Relaxed structures from a DFT study of a free-standing 1.28 nm diameter [110] nanowire of W (Im-3m); 36 atoms per repeat

They can include metastable forms, forms that only their symmetry keeps from distorting, and reference structures, such as a clean host or a free molecule. Many lattices were held, and may come from another functional.

A wire (36 W atoms), relaxed in PBEsol:
36
Lattice="4.487 0 0 0 23 0 0 -11.5 19.9186" pbc="T F F"
W 4.484 5.008 5.551
W 2.24 6.488 5.551
W 4.485 1.963 5.7
W 2.241 3.429 5.654
W 4.484 8.067 5.653
W 2.24 9.533 5.696
W 4.485 0.462 7.738
W 2.242 1.786 7.744
W 4.485 3.456 7.718
W 2.241 4.959 7.717
W 4.484 6.541 7.717
W 2.24 8.042 7.717
W 4.483 9.713 7.741
W 2.24 11.036 7.732
W 4.485 1.826 9.908
W 4.484 4.969 9.948
W 2.24 6.532 9.948
W 2.24 9.676 9.904
W 2.241 3.404 9.963
W 4.484 8.098 9.962
W 2.242 0.394 10.21
W 4.483 11.109 10.209
W 4.485 0.4 11.956
W 2.24 11.102 11.953
W 2.241 1.845 12.214
W 4.484 3.437 12.185
W 2.241 4.97 12.198
W 4.484 6.532 12.198
W 2.24 8.065 12.184
W 4.483 9.656 12.213
W 4.485 2.007 14.196
W 2.24 9.495 14.195
W 2.241 3.466 14.311
W 4.484 8.034 14.309
W 4.484 5 14.37
W 2.24 6.501 14.369

A wire (36 W atoms), relaxed in PBEsol:
36
Lattice="4.487 0 0 0 23 0 0 -11.5 19.9186" pbc="T F F"
W 2.244 3.442 5.646
W 0 5 5.55
W 2.244 6.5 5.55
W 0 8.058 5.646
W 0 1.978 5.707
W 2.244 9.522 5.707
W 2.244 1.799 7.74
W 0 3.451 7.726
W 2.244 4.964 7.718
W 0 6.537 7.718
W 2.244 8.048 7.726
W 0 9.701 7.74
W 0 0.452 7.798
W 2.244 11.048 7.798
W 2.244 0.442 9.959
W 0 1.818 9.959
W 2.244 3.417 9.959
W 0 4.964 9.959
W 2.244 6.536 9.959
W 0 8.083 9.959
W 2.244 9.682 9.959
W 0 11.058 9.959
W 0 0.452 12.12
W 2.244 11.048 12.12
W 2.244 1.799 12.179
W 0 3.452 12.193
W 2.244 4.964 12.201
W 0 6.536 12.201
W 2.244 8.048 12.193
W 0 9.701 12.179
W 0 1.978 14.212
W 2.244 9.522 14.212
W 2.244 3.442 14.273
W 0 8.058 14.273
W 0 5 14.368
W 2.244 6.5 14.368

A wire (36 W atoms), relaxed in r2SCAN:
36
Lattice="4.487 0 0 0 23 0 0 -11.5 19.9186" pbc="T F F"
W 4.484 5.008 5.522
W 2.241 6.489 5.521
W 2.241 3.418 5.62
W 4.484 8.078 5.618
W 4.485 1.939 5.674
W 2.24 9.558 5.671
W 4.485 0.429 7.714
W 2.241 1.772 7.731
W 4.484 3.444 7.701
W 2.241 4.952 7.699
W 4.484 6.547 7.699
W 2.24 8.055 7.699
W 4.484 9.726 7.728
W 2.24 11.07 7.709
W 4.485 1.793 9.907
W 2.24 6.535 9.95
W 2.24 9.708 9.904
W 2.241 3.386 9.963
W 4.484 4.965 9.95
W 4.484 8.115 9.961
W 2.241 0.346 10.232
W 4.483 11.154 10.229
W 4.485 0.358 11.956
W 2.24 11.143 11.953
W 2.241 1.827 12.218
W 4.484 3.421 12.207
W 2.241 4.964 12.218
W 4.484 6.537 12.217
W 2.24 8.081 12.206
W 4.484 9.675 12.216
W 4.484 1.99 14.228
W 2.24 9.513 14.226
W 2.241 3.451 14.344
W 4.484 8.051 14.343
W 4.484 5.001 14.4
W 2.24 6.501 14.4

A wire (36 W atoms, net moment 2.1 μB), relaxed in r2SCAN:
36
Lattice="4.487 0 0 0 23 0 0 -11.5 19.9186" pbc="T F F"
W 4.484 5.009 5.524
W 2.241 6.488 5.523
W 2.241 3.42 5.621
W 4.484 8.077 5.62
W 4.484 1.938 5.674
W 2.24 9.559 5.672
W 4.484 0.43 7.705
W 2.241 1.77 7.73
W 4.484 3.443 7.702
W 2.241 4.951 7.702
W 4.484 6.547 7.701
W 2.24 8.055 7.701
W 4.484 9.728 7.727
W 2.24 11.068 7.701
W 4.484 1.789 9.905
W 2.241 6.535 9.95
W 2.24 9.711 9.902
W 2.241 3.383 9.962
W 4.484 4.965 9.95
W 4.484 8.117 9.961
W 2.241 0.343 10.247
W 4.484 11.157 10.243
W 4.484 0.351 11.955
W 2.24 11.15 11.952
W 2.241 1.829 12.223
W 4.484 3.42 12.204
W 2.241 4.964 12.215
W 4.484 6.538 12.215
W 2.24 8.081 12.203
W 4.484 9.672 12.22
W 4.484 1.988 14.223
W 2.24 9.515 14.22
W 2.241 3.454 14.345
W 4.484 8.049 14.343
W 4.484 5.001 14.396
W 2.24 6.502 14.396
